Relaxed surfaces of Ba2VSe4 (P21/m)

Miller indices refer to the conventional cell with roughly a = 7.0 Å, b = 7.1 Å, c = 9.2 Å, beta = 109.0°. A slab's termination, or an adsorbate's site, needn't be the most stable one. Unless it was free, the lattice is the bulk crystal's, which may come from another functional.

A (10-1) slab (16 Ba, 32 Se and 8 V atoms), relaxed in r2SCAN+rVV10:
56
Lattice="11.8219 0 0 -3.8123 11.1803 0 0 0 26.3774" pbc="T T F"
Ba 9.353 3.891 8.086
Ba 1.536 9.481 8.086
Se 2.744 0.17 8.258
Se 6.749 5.76 8.258
Se 10.619 0.968 8.511
Se 0.73 3.617 8.502
Se 2.802 6.558 8.511
Se 4.735 9.208 8.502
Se 6.825 1.481 8.722
Se -0.992 7.071 8.722
Ba 4.027 3.488 8.796
Ba 8.031 9.078 8.796
V 8.661 0.138 9.388
V 0.844 5.728 9.388
V 6.995 5.58 10.564
V -0.822 11.171 10.564
Se 8.846 4.258 11.231
Se 1.029 9.849 11.231
Ba -0.205 2.265 11.461
Ba 3.8 7.855 11.461
Se 3.163 2.046 11.614
Se 5.108 4.752 11.623
Se 7.168 7.637 11.614
Se -2.709 10.342 11.623
Se 1.225 5.455 11.702
Se 5.23 11.045 11.702
Ba 6.441 1.731 12.073
Ba -1.376 7.322 12.073
Ba 7.108 5.481 14.304
Ba -0.709 11.071 14.304
Se 0.502 1.758 14.676
Se 4.506 7.348 14.676
Se 8.441 2.46 14.754
Se -1.436 5.166 14.763
Se 0.624 8.051 14.754
Se 2.568 10.756 14.763
Ba 1.932 4.947 14.916
Ba 5.937 10.538 14.916
Se 4.703 2.954 15.147
Se 8.708 8.544 15.147
V 6.554 1.632 15.814
V -1.263 7.222 15.814
V 0.883 1.484 16.989
V 4.888 7.074 16.989
Ba 9.522 3.724 17.581
Ba 1.705 9.314 17.581
Se 2.719 0.141 17.655
Se 6.724 5.732 17.655
Se 10.747 0.654 17.866
Se 0.997 3.595 17.875
Se 2.93 6.244 17.866
Se 5.002 9.185 17.875
Se 6.8 1.452 18.119
Se -1.017 7.043 18.119
Ba 4.196 3.321 18.292
Ba 8.201 8.912 18.292

A (10-1) slab with H added as an adsorbate (16 Ba, 1 H, 32 Se and 8 V atoms, net moment 1 μB), relaxed in r2SCAN+rVV10 with the first 28 atoms held:
57
Lattice="-3.8123 11.1803 0 -11.8219 0 0 0 0 26.3774" pbc="T T F"
Ba -2.469 3.891 6.836
Ba -10.286 9.481 6.836
Se -9.078 0.17 7.008
Se -5.073 5.76 7.008
Se -1.202 0.968 7.261
Se -11.092 3.617 7.252
Se -9.02 6.558 7.261
Se -7.087 9.208 7.252
Se -4.997 1.481 7.472
Ba -7.795 3.488 7.546
Se -12.814 7.071 7.472
Ba -3.79 9.078 7.546
V -3.161 0.138 8.138
V -10.978 5.728 8.138
V -4.827 5.58 9.314
V -12.644 11.171 9.314
Se -2.976 4.258 9.981
Se -10.793 9.849 9.981
Ba -12.027 2.265 10.211
Ba -8.022 7.855 10.211
Se -8.658 2.046 10.364
Se -6.714 4.752 10.373
Se -4.654 7.637 10.364
Se -14.531 10.342 10.373
Se -10.597 5.455 10.452
Se -6.592 11.045 10.452
Ba -5.381 1.731 10.823
Ba -13.198 7.322 10.823
Ba -4.699 5.441 13.035
Ba -12.49 11.053 13.014
Se -11.3 1.764 13.37
Se -13.272 5.146 13.445
Se -3.388 2.42 13.484
Se -7.253 7.377 13.514
Ba -9.914 4.94 13.641
Se -11.185 8.048 13.573
Se -9.235 10.704 13.605
Ba -5.827 10.545 13.731
Se -7.073 2.977 13.852
Se -3.09 8.583 14.003
V -5.276 1.599 14.576
V -13.1 7.185 14.554
V -10.945 1.567 15.678
V -6.946 7.13 15.796
Se -8.994 0.386 16.196
Ba -2.296 3.675 16.276
Se -5.213 5.714 16.339
Se -10.821 3.667 16.603
Se -8.884 6.309 16.625
Ba -10.375 9.319 16.622
Se -1.003 0.652 16.658
Se -6.711 9.141 16.735
Se -12.828 6.757 16.793
Se -4.985 1.517 16.886
Ba -7.616 3.345 17.022
Ba -14.791 9.218 17.298
H -12.415 9.422 18.252

A (10-1) slab (16 Ba, 32 Se and 8 V atoms), relaxed in r2SCAN+rVV10 with the first 28 atoms held:
56
Lattice="-3.8123 11.1803 0 -11.8219 0 0 0 0 26.3774" pbc="T T F"
Ba -2.469 3.891 6.836
Ba -10.286 9.481 6.836
Se -9.078 0.17 7.008
Se -5.073 5.76 7.008
Se -1.202 0.968 7.261
Se -11.092 3.617 7.252
Se -9.02 6.558 7.261
Se -7.087 9.208 7.252
Se -4.997 1.481 7.472
Ba -7.795 3.488 7.546
Se -12.814 7.071 7.472
Ba -3.79 9.078 7.546
V -3.161 0.138 8.138
V -10.978 5.728 8.138
V -4.827 5.58 9.314
V -12.644 11.171 9.314
Se -2.976 4.258 9.981
Se -10.793 9.849 9.981
Ba -12.027 2.265 10.211
Ba -8.022 7.855 10.211
Se -8.658 2.046 10.364
Se -6.714 4.752 10.373
Se -4.654 7.637 10.364
Se -14.531 10.342 10.373
Se -10.597 5.455 10.452
Se -6.592 11.045 10.452
Ba -5.381 1.731 10.823
Ba -13.198 7.322 10.823
Ba -4.696 5.471 13.042
Ba -12.526 11.068 13.054
Se -11.32 1.751 13.42
Se -7.295 7.323 13.447
Se -3.37 2.457 13.501
Se -13.242 5.166 13.51
Se -11.185 8.049 13.497
Se -9.252 10.76 13.505
Ba -9.865 4.959 13.67
Ba -5.898 10.516 13.682
Se -7.109 2.954 13.895
Se -3.098 8.545 13.889
V -5.259 1.633 14.562
V -13.072 7.222 14.561
V -10.925 1.474 15.726
V -6.952 7.076 15.771
Ba -2.278 3.722 16.323
Ba -10.111 9.324 16.331
Se -9.089 0.145 16.406
Se -5.083 5.735 16.366
Se -1.06 0.64 16.607
Se -10.801 3.595 16.601
Se -8.909 6.272 16.677
Se -6.829 9.184 16.687
Se -5.011 1.454 16.867
Se -12.822 7.049 16.866
Ba -7.603 3.339 17.043
Ba -3.623 8.888 17.036
